Relaxed point defects in WMo3Se8 (P-6m2)

Each is one defect in a periodic cell, named by the atoms that it adds and removes. Nearby atoms may have rearranged, and its site needn't be the most stable one. Unless it was free, the lattice is the bulk crystal's, which may come from another functional.

Sb in place of one Se atom (Mo57SbSe151W19, charge -1), relaxed in r2SCAN+rVV10:
228
Lattice="11.564 8.5841 0 -1.652 14.3068 0 4.956 -2.8614 26.2155" pbc="T T T"
W 1.651 2.861 0
W -0.001 5.723 0
W 3.303 5.723 0
W 6.607 5.723 0
W 1.651 8.584 0.001
W 4.955 8.584 0.001
W 8.259 8.584 0
W 11.563 8.584 0
W -0.001 11.445 0
W 3.303 11.446 0
W 6.607 11.446 0
W 9.911 11.446 0
W 1.651 14.307 0
W 4.955 14.307 0
W 8.259 14.307 0
W 3.303 17.168 0
W 6.607 17.168 0
W 9.911 17.168 0.001
W 8.259 20.029 0
Se 1.651 4.768 1.663
Se 4.954 4.768 1.663
Se -0.002 7.63 1.663
Se 3.303 7.63 1.663
Se 6.606 7.63 1.663
Se 9.91 7.63 1.663
Se 1.65 10.491 1.663
Se 4.955 10.491 1.663
Se 8.259 10.491 1.663
Se 11.563 10.491 1.663
Se -0.002 13.353 1.663
Se 3.302 13.353 1.663
Se 6.606 13.353 1.663
Se 9.91 13.352 1.663
Se 1.65 16.213 1.663
Se 4.954 16.214 1.663
Se 8.258 16.214 1.663
Se 6.606 19.075 1.663
Se 9.91 19.075 1.663
Se 1.654 2.863 4.899
Se 4.961 2.863 4.899
Se 3.308 5.726 4.899
Se 6.611 5.724 4.901
Se 1.655 8.586 4.901
Se 4.958 8.586 4.901
Se 8.261 8.585 4.897
Se 11.567 8.587 4.899
Se 0.003 11.445 4.899
Se 3.307 11.446 4.901
Se 6.609 11.448 4.899
Se 9.916 11.447 4.899
Se 1.657 14.307 4.897
Se 4.96 14.309 4.901
Se 8.262 14.31 4.899
Se 11.566 14.311 4.898
Se 6.611 17.17 4.902
Se 9.914 17.17 4.901
Se 8.262 20.029 4.899
Mo 3.309 1.907 6.555
Mo 1.654 4.773 6.555
Mo 4.958 4.769 6.56
Mo 8.262 4.77 6.561
Mo 3.306 7.632 6.56
Mo 6.609 7.631 6.559
Mo 9.912 7.63 6.555
Mo 1.654 10.492 6.56
Mo 4.958 10.493 6.56
Mo 8.26 10.492 6.555
Mo 11.567 10.493 6.563
Mo 0.005 13.352 6.554
Mo 3.307 13.354 6.559
Mo 6.611 13.354 6.56
Mo 9.914 13.357 6.555
Mo 4.959 16.215 6.561
Mo 8.262 16.216 6.561
Mo 11.566 16.217 6.56
Mo 9.914 19.077 6.56
Se 1.661 2.866 8.216
Se 4.958 2.862 8.221
Se 3.306 5.724 8.221
Se 6.609 5.725 8.222
Se 9.914 5.726 8.221
Se 1.655 8.586 8.222
Se 4.959 8.586 8.222
Se 8.262 8.585 8.22
Se 11.567 8.579 8.216
Se 3.307 11.448 8.222
Se 6.612 11.446 8.221
Se 9.909 11.45 8.216
Se 1.656 14.308 8.219
Se 4.959 14.308 8.222
Se 8.264 14.308 8.221
Se 11.567 14.31 8.22
Se 6.611 17.17 8.223
Se 9.915 17.171 8.222
Se 11.567 20.032 8.221
Sb 11.565 10.49 11.195
Se 3.308 1.904 11.462
Se 1.652 4.771 11.462
Se 4.953 4.764 11.464
Se 8.26 4.768 11.46
Se 3.303 7.628 11.458
Se 6.604 7.626 11.459
Se 9.911 7.629 11.462
Se 13.221 7.63 11.462
Se 1.655 10.493 11.458
Se 4.96 10.489 11.459
Se 8.261 10.489 11.462
Se 3.313 13.349 11.459
Se 6.617 13.35 11.464
Se 9.915 13.355 11.462
Se 4.959 16.211 11.46
Se 8.265 16.215 11.46
Se 11.565 16.221 11.459
Se 9.914 19.081 11.464
Mo 3.317 -0.006 13.119
Mo 4.964 2.857 13.125
Mo 8.263 2.861 13.118
Mo 3.306 5.727 13.124
Mo 6.606 5.72 13.119
Mo 9.909 5.72 13.124
Mo 1.656 8.588 13.118
Mo 4.955 8.583 13.118
Mo 8.252 8.578 13.119
Mo 11.567 8.555 13.132
Mo 3.31 11.443 13.118
Mo 6.607 11.442 13.124
Mo 9.89 11.459 13.132
Mo 13.243 11.458 13.131
Mo 4.963 14.304 13.12
Mo 8.263 14.314 13.125
Mo 11.566 14.319 13.119
Mo 9.915 17.173 13.12
Mo 11.572 20.027 13.125
Se 11.566 10.49 14.744
Se 3.318 1.895 14.785
Se 6.615 1.903 14.78
Se 4.956 4.766 14.779
Se 8.257 4.766 14.779
Se 3.305 7.633 14.779
Se 6.604 7.626 14.778
Se 9.898 7.625 14.786
Se 13.233 7.625 14.786
Se 1.659 10.49 14.78
Se 4.956 10.487 14.78
Se 8.251 10.479 14.785
Se 3.313 13.348 14.779
Se 6.613 13.351 14.78
Se 9.918 13.368 14.785
Se 13.214 13.366 14.784
Se 8.263 16.22 14.78
Se 11.567 16.221 14.779
Se 9.914 19.078 14.78
Se 3.307 0.001 17.996
Se 4.959 2.862 17.996
Se 8.262 2.862 17.996
Se 3.306 5.724 17.996
Se 6.61 5.724 17.996
Se 9.915 5.724 17.996
Se 13.218 5.723 17.996
Se 4.958 8.585 17.997
Se 8.262 8.585 17.996
Se 11.567 8.585 17.994
Se 3.306 11.446 17.997
Se 6.61 11.447 17.996
Se 9.915 11.446 17.994
Se 13.218 11.446 17.994
Se 4.958 14.308 17.996
Se 8.262 14.308 17.996
Se 11.566 14.308 17.996
Se 9.914 17.169 17.996
Se 13.218 17.169 17.997
Mo 4.958 -0.953 19.658
Mo 3.306 1.908 19.657
Mo 6.61 1.908 19.658
Mo 4.958 4.769 19.657
Mo 8.262 4.769 19.657
Mo 11.566 4.769 19.658
Mo 3.306 7.63 19.658
Mo 6.61 7.63 19.658
Mo 9.914 7.631 19.657
Mo 13.218 7.631 19.657
Mo 4.958 10.492 19.658
Mo 8.262 10.492 19.657
Mo 11.566 10.492 19.656
Mo 6.61 13.353 19.658
Mo 9.914 13.353 19.657
Mo 13.218 13.353 19.657
Mo 8.262 16.215 19.657
Mo 11.566 16.214 19.658
Mo 13.218 19.076 19.658
Se 6.61 0.001 21.317
Se 4.958 2.862 21.316
Se 8.263 2.862 21.317
Se 3.306 5.723 21.317
Se 6.61 5.724 21.317
Se 9.914 5.724 21.316
Se 13.218 5.724 21.317
Se 4.958 8.585 21.317
Se 8.263 8.585 21.316
Se 11.566 8.585 21.316
Se 14.87 8.585 21.317
Se 3.306 11.446 21.317
Se 6.61 11.446 21.317
Se 9.915 11.446 21.316
Se 13.218 11.446 21.316
Se 8.262 14.308 21.316
Se 11.566 14.307 21.316
Se 9.914 17.169 21.317
Se 13.218 17.168 21.317
Se 4.954 -0.954 24.553
Se 6.607 1.907 24.553
Se 9.91 1.907 24.553
Se 4.954 4.768 24.553
Se 8.259 4.769 24.553
Se 11.562 4.768 24.553
Se 6.606 7.63 24.553
Se 9.911 7.63 24.553
Se 13.215 7.63 24.553
Se 4.954 10.491 24.553
Se 8.258 10.491 24.553
Se 11.562 10.491 24.553
Se 14.866 10.491 24.553
Se 6.606 13.352 24.553
Se 9.91 13.352 24.553
Se 13.214 13.353 24.553
Se 11.562 16.214 24.553
Se 14.866 16.214 24.553
Se 13.214 19.075 24.553

Sb in place of one Se atom (Mo57SbSe151W19, charge +1), relaxed in r2SCAN+rVV10:
228
Lattice="11.564 8.5841 0 -1.652 14.3068 0 4.956 -2.8614 26.2155" pbc="T T T"
W 1.651 2.861 0.003
W -0.001 5.723 0.003
W 3.303 5.723 0.004
W 6.607 5.723 0.004
W 1.651 8.584 0.004
W 4.955 8.584 0.004
W 8.259 8.584 0.004
W 11.563 8.584 0.003
W -0.001 11.446 0.004
W 3.303 11.446 0.004
W 6.607 11.446 0.004
W 9.911 11.446 0.003
W 1.651 14.307 0.003
W 4.955 14.307 0.003
W 8.259 14.307 0.003
W 3.303 17.168 0.003
W 6.607 17.168 0.004
W 9.911 17.168 0.004
W 8.259 20.029 0.004
Se 1.65 4.768 1.665
Se 4.954 4.768 1.666
Se -0.002 7.629 1.666
Se 3.302 7.629 1.666
Se 6.606 7.63 1.666
Se 9.91 7.63 1.666
Se 1.65 10.491 1.666
Se 4.955 10.491 1.666
Se 8.258 10.491 1.665
Se 11.562 10.491 1.665
Se -0.002 13.353 1.665
Se 3.302 13.353 1.666
Se 6.606 13.353 1.665
Se 9.91 13.352 1.665
Se 1.65 16.214 1.665
Se 4.954 16.214 1.666
Se 8.258 16.214 1.666
Se 6.606 19.075 1.666
Se 9.91 19.075 1.666
Se 1.653 2.861 4.923
Se 4.957 2.861 4.924
Se 3.305 5.723 4.924
Se 6.608 5.722 4.924
Se 1.653 8.583 4.923
Se 4.956 8.584 4.924
Se 8.259 8.583 4.923
Se 11.564 8.584 4.923
Se 0 11.444 4.922
Se 3.304 11.445 4.924
Se 6.608 11.445 4.924
Se 9.912 11.445 4.923
Se 1.653 14.306 4.923
Se 4.957 14.306 4.924
Se 8.26 14.307 4.923
Se 11.564 14.308 4.922
Se 6.608 17.168 4.923
Se 9.912 17.168 4.923
Se 8.259 20.029 4.923
Mo 3.306 1.905 6.583
Mo 1.652 4.77 6.583
Mo 4.956 4.768 6.585
Mo 8.26 4.767 6.584
Mo 3.304 7.63 6.584
Mo 6.607 7.629 6.585
Mo 9.91 7.628 6.583
Mo 1.652 10.49 6.583
Mo 4.955 10.491 6.585
Mo 8.258 10.49 6.583
Mo 11.564 10.491 6.585
Mo 0.001 13.351 6.582
Mo 3.304 13.351 6.584
Mo 6.608 13.352 6.585
Mo 9.912 13.354 6.583
Mo 4.956 16.213 6.584
Mo 8.26 16.214 6.584
Mo 11.564 16.215 6.583
Mo 9.911 19.075 6.583
Se 1.653 2.861 8.238
Se 4.957 2.86 8.242
Se 3.305 5.723 8.242
Se 6.609 5.721 8.243
Se 9.912 5.721 8.242
Se 1.652 8.584 8.242
Se 4.956 8.584 8.243
Se 8.259 8.583 8.242
Se 11.564 8.582 8.238
Se 3.303 11.444 8.242
Se 6.607 11.445 8.242
Se 9.911 11.446 8.238
Se 1.654 14.304 8.242
Se 4.956 14.306 8.243
Se 8.26 14.307 8.242
Se 11.564 14.309 8.241
Se 6.608 17.167 8.243
Se 9.912 17.168 8.242
Se 11.564 20.027 8.241
Sb 11.569 10.494 11.18
Se 3.322 1.906 11.439
Se 1.659 4.783 11.441
Se 4.956 4.768 11.446
Se 8.262 4.77 11.443
Se 3.306 7.635 11.442
Se 6.603 7.627 11.441
Se 9.908 7.625 11.441
Se 13.229 7.627 11.44
Se 1.659 10.497 11.441
Se 4.961 10.493 11.442
Se 8.255 10.491 11.44
Se 3.321 13.35 11.441
Se 6.621 13.355 11.446
Se 9.917 13.367 11.441
Se 4.966 16.214 11.444
Se 8.268 16.222 11.443
Se 11.569 16.231 11.441
Se 9.917 19.084 11.447
Mo 3.323 -0.004 13.092
Mo 4.969 2.859 13.103
Mo 3.309 5.732 13.102
Mo 6.608 5.721 13.098
Mo 9.911 5.722 13.103
Mo 1.659 8.592 13.099
Mo 4.958 8.587 13.098
Mo 8.252 8.58 13.092
Mo 11.569 8.556 13.099
Mo 3.312 11.446 13.099
Mo 6.609 11.445 13.102
Mo 9.89 11.462 13.099
Mo 13.249 11.461 13.097
Mo 4.969 14.307 13.099
Mo 8.267 14.318 13.104
Mo 11.57 14.327 13.093
Mo 6.615 17.171 13.1
Mo 9.917 17.178 13.101
Mo 11.576 20.03 13.103
Se 11.569 10.494 14.708
Se 3.319 1.898 14.757
Se 6.619 1.906 14.759
Se 4.958 4.769 14.758
Se 8.259 4.77 14.759
Se 3.308 7.637 14.759
Se 6.608 7.629 14.755
Se 9.902 7.63 14.758
Se 13.236 7.631 14.758
Se 1.661 10.495 14.76
Se 4.96 10.491 14.758
Se 8.256 10.483 14.758
Se 3.315 13.352 14.756
Se 6.618 13.354 14.759
Se 9.923 13.369 14.757
Se 13.216 13.368 14.756
Se 8.267 16.224 14.761
Se 11.57 16.225 14.757
Se 9.917 19.083 14.759
Se 3.307 0.001 17.993
Se 4.959 2.862 17.993
Se 8.262 2.862 17.993
Se 3.306 5.723 17.993
Se 6.61 5.724 17.993
Se 9.914 5.724 17.993
Se 13.218 5.723 17.993
Se 4.958 8.585 17.993
Se 8.262 8.585 17.993
Se 11.567 8.585 17.991
Se 3.306 11.446 17.994
Se 6.61 11.446 17.993
Se 9.914 11.446 17.991
Se 13.218 11.446 17.991
Se 4.958 14.307 17.993
Se 8.262 14.307 17.993
Se 11.566 14.308 17.993
Se 9.915 17.169 17.993
Se 13.218 17.168 17.994
Mo 4.958 -0.953 19.653
Mo 3.306 1.908 19.651
Mo 6.61 1.908 19.652
Mo 4.958 4.769 19.652
Mo 8.262 4.769 19.652
Mo 11.566 4.769 19.652
Mo 3.306 7.63 19.652
Mo 6.61 7.631 19.652
Mo 9.914 7.631 19.651
Mo 13.218 7.631 19.652
Mo 4.958 10.492 19.653
Mo 8.262 10.492 19.652
Mo 11.566 10.492 19.651
Mo 6.61 13.353 19.652
Mo 9.914 13.353 19.652
Mo 13.218 13.353 19.652
Mo 8.262 16.215 19.652
Mo 11.566 16.214 19.653
Mo 13.218 19.076 19.653
Se 6.61 0.001 21.312
Se 4.958 2.862 21.312
Se 8.262 2.862 21.312
Se 3.306 5.723 21.312
Se 6.61 5.724 21.312
Se 9.914 5.724 21.312
Se 13.218 5.724 21.312
Se 4.958 8.585 21.312
Se 8.263 8.585 21.312
Se 11.566 8.585 21.311
Se 14.87 8.585 21.312
Se 3.306 11.446 21.312
Se 6.61 11.446 21.312
Se 9.915 11.446 21.311
Se 13.218 11.446 21.311
Se 8.262 14.308 21.312
Se 11.566 14.307 21.312
Se 9.914 17.169 21.312
Se 13.218 17.168 21.312
Se 4.954 -0.954 24.557
Se 6.606 1.907 24.557
Se 9.91 1.907 24.557
Se 4.954 4.768 24.557
Se 8.259 4.769 24.558
Se 11.562 4.768 24.557
Se 6.606 7.63 24.557
Se 9.91 7.63 24.557
Se 13.214 7.63 24.557
Se 4.954 10.491 24.557
Se 8.258 10.491 24.557
Se 11.562 10.491 24.557
Se 14.866 10.491 24.557
Se 6.606 13.352 24.557
Se 9.91 13.353 24.557
Se 13.214 13.353 24.557
Se 11.562 16.214 24.557
Se 14.866 16.214 24.557
Se 13.214 19.075 24.557

Sb in place of one Se atom (Mo57SbSe151W19, atomic moments summing to 0.9 μB), relaxed in r2SCAN+rVV10:
228
Lattice="11.564 8.5841 0 -1.652 14.3068 0 4.956 -2.8614 26.2155" pbc="T T T"
W 1.651 2.861 0.002
W -0.001 5.723 0.002
W 3.303 5.723 0.002
W 6.607 5.723 0.002
W 1.651 8.584 0.002
W 4.955 8.584 0.002
W 8.259 8.584 0.002
W 11.563 8.584 0.002
W -0.001 11.446 0.002
W 3.303 11.446 0.002
W 6.607 11.446 0.002
W 9.911 11.446 0.002
W 1.651 14.307 0.002
W 4.955 14.307 0.002
W 8.259 14.307 0.002
W 3.303 17.168 0.002
W 6.607 17.168 0.002
W 9.911 17.168 0.002
W 8.259 20.029 0.002
Se 1.651 4.768 1.664
Se 4.954 4.768 1.664
Se -0.002 7.629 1.664
Se 3.303 7.63 1.664
Se 6.606 7.63 1.664
Se 9.91 7.63 1.664
Se 1.65 10.491 1.664
Se 4.955 10.491 1.664
Se 8.259 10.491 1.664
Se 11.563 10.491 1.664
Se -0.002 13.353 1.664
Se 3.302 13.353 1.664
Se 6.606 13.353 1.664
Se 9.91 13.352 1.664
Se 1.65 16.213 1.664
Se 4.954 16.214 1.664
Se 8.258 16.214 1.664
Se 6.606 19.075 1.664
Se 9.91 19.075 1.664
Se 1.654 2.863 4.91
Se 4.96 2.862 4.91
Se 3.307 5.725 4.91
Se 6.61 5.723 4.911
Se 1.655 8.585 4.911
Se 4.958 8.586 4.911
Se 8.261 8.585 4.909
Se 11.566 8.586 4.91
Se 0.003 11.445 4.909
Se 3.306 11.446 4.911
Se 6.609 11.447 4.91
Se 9.915 11.447 4.91
Se 1.656 14.307 4.909
Se 4.959 14.308 4.911
Se 8.262 14.309 4.91
Se 11.566 14.31 4.909
Se 6.611 17.17 4.911
Se 9.914 17.17 4.911
Se 8.262 20.03 4.91
Mo 3.308 1.907 6.569
Mo 1.654 4.772 6.569
Mo 4.958 4.769 6.572
Mo 8.262 4.769 6.572
Mo 3.306 7.631 6.572
Mo 6.609 7.63 6.572
Mo 9.912 7.63 6.569
Mo 1.654 10.492 6.571
Mo 4.958 10.493 6.572
Mo 8.26 10.492 6.569
Mo 11.566 10.492 6.573
Mo 0.004 13.352 6.568
Mo 3.307 13.353 6.571
Mo 6.61 13.354 6.572
Mo 9.914 13.356 6.568
Mo 4.959 16.215 6.572
Mo 8.262 16.215 6.571
Mo 11.566 16.217 6.57
Mo 9.914 19.077 6.571
Se 1.658 2.864 8.225
Se 4.959 2.862 8.23
Se 3.306 5.724 8.23
Se 6.61 5.723 8.232
Se 9.914 5.724 8.23
Se 1.654 8.586 8.231
Se 4.958 8.585 8.231
Se 8.261 8.585 8.23
Se 11.567 8.582 8.226
Se 3.306 11.447 8.231
Se 6.61 11.446 8.23
Se 9.912 11.449 8.226
Se 1.656 14.307 8.229
Se 4.959 14.307 8.231
Se 8.263 14.309 8.23
Se 11.566 14.31 8.229
Se 6.611 17.169 8.231
Se 9.914 17.17 8.231
Se 11.566 20.03 8.23
Sb 11.573 10.494 11.193
Se 3.324 1.907 11.455
Se 1.662 4.78 11.456
Se 4.961 4.768 11.46
Se 8.267 4.771 11.457
Se 3.311 7.635 11.456
Se 6.609 7.628 11.455
Se 9.915 7.628 11.456
Se 13.233 7.629 11.456
Se 1.664 10.497 11.455
Se 4.967 10.493 11.456
Se 8.263 10.492 11.455
Se 3.324 13.351 11.455
Se 6.625 13.355 11.46
Se 9.922 13.365 11.457
Se 4.97 16.215 11.457
Se 8.273 16.221 11.457
Se 11.574 16.229 11.455
Se 9.922 19.084 11.46
Mo 3.327 -0.004 13.111
Mo 4.973 2.86 13.119
Mo 3.314 5.732 13.118
Mo 6.613 5.722 13.114
Mo 9.916 5.722 13.119
Mo 1.664 8.592 13.114
Mo 4.963 8.587 13.113
Mo 8.258 8.581 13.11
Mo 11.574 8.556 13.119
Mo 3.317 11.446 13.114
Mo 6.614 11.446 13.118
Mo 9.896 11.462 13.118
Mo 13.252 11.461 13.117
Mo 4.972 14.307 13.115
Mo 8.272 14.318 13.119
Mo 11.575 14.326 13.11
Mo 6.62 17.171 13.115
Mo 9.923 17.177 13.116
Mo 11.581 20.029 13.119
Se 11.574 10.494 14.729
Se 3.325 1.899 14.775
Se 6.624 1.907 14.774
Se 4.964 4.769 14.774
Se 8.265 4.77 14.774
Se 3.313 7.637 14.774
Se 6.612 7.629 14.772
Se 9.906 7.629 14.776
Se 13.242 7.629 14.776
Se 1.667 10.495 14.776
Se 4.964 10.491 14.774
Se 8.26 10.483 14.776
Se 3.321 13.352 14.773
Se 6.622 13.355 14.775
Se 9.927 13.37 14.775
Se 13.221 13.368 14.774
Se 8.272 16.224 14.776
Se 11.575 16.225 14.773
Se 9.922 19.082 14.775
Se 3.307 0.001 17.994
Se 4.959 2.862 17.994
Se 8.263 2.862 17.995
Se 3.306 5.723 17.994
Se 6.611 5.724 17.994
Se 9.915 5.724 17.994
Se 13.219 5.723 17.994
Se 4.959 8.585 17.995
Se 8.262 8.585 17.994
Se 11.567 8.585 17.993
Se 3.306 11.446 17.995
Se 6.61 11.446 17.995
Se 9.915 11.446 17.993
Se 13.218 11.446 17.993
Se 4.959 14.308 17.995
Se 8.263 14.308 17.994
Se 11.567 14.308 17.994
Se 9.915 17.169 17.995
Se 13.219 17.169 17.995
Mo 4.958 -0.953 19.655
Mo 3.306 1.908 19.653
Mo 6.61 1.908 19.654
Mo 4.958 4.769 19.654
Mo 8.262 4.769 19.654
Mo 11.566 4.769 19.654
Mo 3.306 7.63 19.654
Mo 6.61 7.631 19.654
Mo 9.914 7.631 19.653
Mo 13.218 7.631 19.654
Mo 4.958 10.492 19.655
Mo 8.262 10.492 19.654
Mo 11.566 10.492 19.653
Mo 6.61 13.353 19.654
Mo 9.914 13.353 19.653
Mo 13.218 13.353 19.653
Mo 8.262 16.215 19.654
Mo 11.566 16.214 19.655
Mo 13.218 19.076 19.655
Se 6.611 0.001 21.315
Se 4.958 2.862 21.314
Se 8.263 2.863 21.314
Se 3.306 5.723 21.314
Se 6.611 5.724 21.314
Se 9.915 5.724 21.314
Se 13.218 5.724 21.314
Se 4.959 8.585 21.315
Se 8.263 8.585 21.314
Se 11.567 8.585 21.313
Se 14.87 8.585 21.314
Se 3.306 11.446 21.315
Se 6.611 11.446 21.314
Se 9.915 11.446 21.314
Se 13.218 11.446 21.313
Se 8.263 14.308 21.314
Se 11.566 14.307 21.314
Se 9.915 17.169 21.314
Se 13.218 17.168 21.315
Se 4.954 -0.954 24.554
Se 6.607 1.907 24.555
Se 9.91 1.907 24.555
Se 4.954 4.768 24.555
Se 8.259 4.769 24.555
Se 11.562 4.768 24.555
Se 6.606 7.63 24.555
Se 9.911 7.63 24.555
Se 13.215 7.63 24.555
Se 4.954 10.491 24.555
Se 8.258 10.491 24.555
Se 11.562 10.491 24.555
Se 14.866 10.491 24.555
Se 6.606 13.352 24.554
Se 9.91 13.353 24.555
Se 13.214 13.353 24.555
Se 11.562 16.214 24.555
Se 14.866 16.214 24.555
Se 13.214 19.075 24.555

Bi in place of one Se atom (BiMo57Se151W19, charge -1), relaxed in r2SCAN+rVV10:
228
Lattice="11.564 8.5841 0 -1.652 14.3068 0 4.956 -2.8614 26.2155" pbc="T T T"
W -0.001 0 -0.001
W 1.651 2.861 -0.001
W -0.001 5.723 -0.001
W 3.303 5.723 -0.001
W 6.607 5.723 -0.001
W 1.651 8.584 -0.001
W 4.955 8.584 -0.001
W 8.259 8.584 -0.001
W -0.001 11.445 -0.001
W 3.303 11.446 -0.001
W 6.607 11.446 -0.001
W 9.911 11.446 -0.001
W 1.651 14.307 -0.001
W 4.955 14.307 -0.001
W 8.259 14.307 -0.001
W 3.303 17.168 -0.001
W 6.607 17.168 -0.001
W 9.911 17.168 -0.001
W 8.259 20.029 -0.001
Se 1.651 4.768 1.661
Se 4.954 4.768 1.661
Se -0.002 7.63 1.661
Se 3.303 7.63 1.662
Se 6.606 7.63 1.662
Se 9.91 7.63 1.662
Se 1.65 10.491 1.661
Se 4.955 10.491 1.661
Se 8.259 10.491 1.661
Se 11.563 10.491 1.661
Se -0.002 13.352 1.661
Se 3.302 13.353 1.661
Se 6.606 13.353 1.661
Se 9.91 13.352 1.661
Se 1.65 16.213 1.661
Se 4.954 16.214 1.661
Se 8.258 16.214 1.661
Se 6.606 19.075 1.662
Se 9.91 19.075 1.661
Se 1.655 2.864 4.89
Se 4.963 2.863 4.892
Se 3.31 5.727 4.892
Se 6.61 5.723 4.895
Se 1.656 8.586 4.895
Se 4.958 8.586 4.895
Se 8.259 8.584 4.889
Se 11.567 8.586 4.89
Se 0.004 11.444 4.892
Se 3.307 11.446 4.895
Se 6.607 11.448 4.892
Se 9.914 11.448 4.89
Se 1.659 14.306 4.889
Se 4.96 14.309 4.896
Se 8.26 14.312 4.892
Se 11.567 14.313 4.889
Se 6.611 17.17 4.896
Se 9.914 17.171 4.896
Se 8.261 20.028 4.892
Mo 3.311 1.906 6.546
Mo 1.655 4.775 6.546
Mo 9.91 7.629 6.546
Mo 8.258 10.491 6.546
Mo 0.007 13.351 6.546
Mo 9.914 13.36 6.546
Mo 4.958 4.769 6.554
Mo 8.262 4.769 6.555
Mo 3.307 7.632 6.555
Mo 6.609 7.63 6.554
Mo 1.655 10.492 6.555
Mo 4.958 10.493 6.555
Mo 11.566 10.493 6.551
Mo 3.308 13.353 6.553
Mo 6.611 13.354 6.554
Mo 4.959 16.215 6.555
Mo 8.262 16.217 6.555
Mo 11.567 16.218 6.554
Mo 9.914 19.078 6.554
Se 1.664 2.868 8.201
Se 4.959 2.862 8.215
Se 3.306 5.724 8.215
Se 6.609 5.724 8.217
Se 9.914 5.726 8.215
Se 1.655 8.586 8.217
Se 4.959 8.585 8.217
Se 8.261 8.585 8.213
Se 11.567 8.575 8.202
Se 3.307 11.448 8.217
Se 6.612 11.446 8.215
Se 9.906 11.453 8.202
Se 1.656 14.308 8.213
Se 4.96 14.307 8.217
Se 8.264 14.309 8.215
Se 11.567 14.31 8.213
Se 6.611 17.17 8.219
Se 9.915 17.172 8.217
Se 11.568 20.033 8.215
Bi 11.565 10.49 11.105
Se 3.311 1.904 11.478
Se 1.653 4.774 11.478
Se 4.952 4.764 11.48
Se 8.259 4.768 11.475
Se 3.303 7.629 11.473
Se 6.602 7.625 11.474
Se 9.908 7.626 11.478
Se 13.221 7.627 11.478
Se 1.654 10.493 11.473
Se 4.959 10.489 11.473
Se 8.257 10.489 11.477
Se 3.312 13.349 11.474
Se 6.615 13.351 11.48
Se 9.913 13.358 11.478
Se 4.959 16.211 11.474
Se 8.264 16.217 11.475
Se 11.564 16.222 11.474
Se 9.913 19.081 11.481
Mo 3.317 -0.007 13.134
Mo 4.966 2.857 13.141
Mo 8.262 2.861 13.134
Mo 3.307 5.73 13.14
Mo 6.606 5.72 13.134
Mo 9.907 5.718 13.141
Mo 1.655 8.588 13.133
Mo 4.954 8.583 13.133
Mo 8.25 8.578 13.134
Mo 3.308 11.442 13.133
Mo 6.603 11.442 13.14
Mo 4.962 14.304 13.134
Mo 8.261 14.316 13.141
Mo 11.565 14.321 13.134
Mo 9.914 17.173 13.136
Mo 11.573 20.024 13.141
Mo 11.566 8.544 13.152
Mo 9.879 11.465 13.151
Mo 13.252 11.464 13.151
Se 11.565 10.49 14.746
Se 3.32 1.895 14.802
Se 6.615 1.903 14.795
Se 4.956 4.767 14.795
Se 8.255 4.765 14.795
Se 3.305 7.634 14.795
Se 6.602 7.626 14.793
Se 9.895 7.623 14.803
Se 13.234 7.622 14.803
Se 1.659 10.49 14.796
Se 4.955 10.488 14.795
Se 8.247 10.479 14.802
Se 3.312 13.348 14.794
Se 6.611 13.352 14.795
Se 9.916 13.37 14.802
Se 13.214 13.369 14.801
Se 8.262 16.221 14.796
Se 11.566 16.222 14.795
Se 9.913 19.077 14.796
Se 3.307 0.001 17.999
Se 4.959 2.863 17.999
Se 8.262 2.862 18
Se 3.307 5.724 17.999
Se 6.61 5.724 18
Se 9.915 5.724 17.999
Se 13.218 5.723 17.999
Se 4.958 8.585 18
Se 8.262 8.585 17.999
Se 11.567 8.585 17.997
Se 3.306 11.446 18
Se 6.61 11.447 18
Se 9.915 11.446 17.997
Se 13.218 11.446 17.997
Se 4.958 14.308 18
Se 8.262 14.308 17.999
Se 11.566 14.308 17.999
Se 9.914 17.169 18
Se 13.218 17.169 18
Mo 4.958 -0.953 19.661
Mo 3.306 1.908 19.66
Mo 6.61 1.908 19.661
Mo 4.958 4.769 19.661
Mo 8.262 4.769 19.661
Mo 11.566 4.769 19.661
Mo 3.306 7.63 19.661
Mo 6.61 7.63 19.661
Mo 9.914 7.631 19.66
Mo 13.218 7.631 19.66
Mo 4.958 10.492 19.661
Mo 8.262 10.492 19.66
Mo 11.566 10.492 19.659
Mo 6.609 13.353 19.661
Mo 9.914 13.353 19.66
Mo 13.218 13.353 19.66
Mo 8.262 16.214 19.661
Mo 11.566 16.214 19.661
Mo 13.217 19.076 19.661
Se 6.61 0.001 21.32
Se 4.958 2.862 21.319
Se 8.262 2.862 21.32
Se 3.306 5.723 21.32
Se 6.61 5.724 21.32
Se 9.914 5.724 21.319
Se 13.218 5.724 21.32
Se 4.958 8.585 21.32
Se 8.263 8.585 21.319
Se 11.566 8.586 21.318
Se 14.87 8.585 21.319
Se 3.306 11.446 21.32
Se 6.61 11.446 21.32
Se 9.915 11.446 21.319
Se 13.218 11.446 21.318
Se 8.263 14.307 21.319
Se 11.566 14.307 21.319
Se 9.914 17.169 21.32
Se 13.218 17.168 21.32
Se 4.954 -0.954 24.552
Se 6.607 1.907 24.552
Se 9.91 1.907 24.552
Se 4.954 4.768 24.552
Se 8.259 4.769 24.552
Se 11.562 4.768 24.552
Se 6.606 7.63 24.552
Se 9.911 7.63 24.552
Se 13.215 7.63 24.552
Se 4.954 10.491 24.552
Se 8.258 10.491 24.552
Se 11.563 10.491 24.552
Se 14.867 10.491 24.552
Se 6.606 13.352 24.552
Se 9.91 13.353 24.552
Se 13.214 13.353 24.552
Se 11.562 16.214 24.552
Se 14.866 16.214 24.552
Se 13.214 19.075 24.552
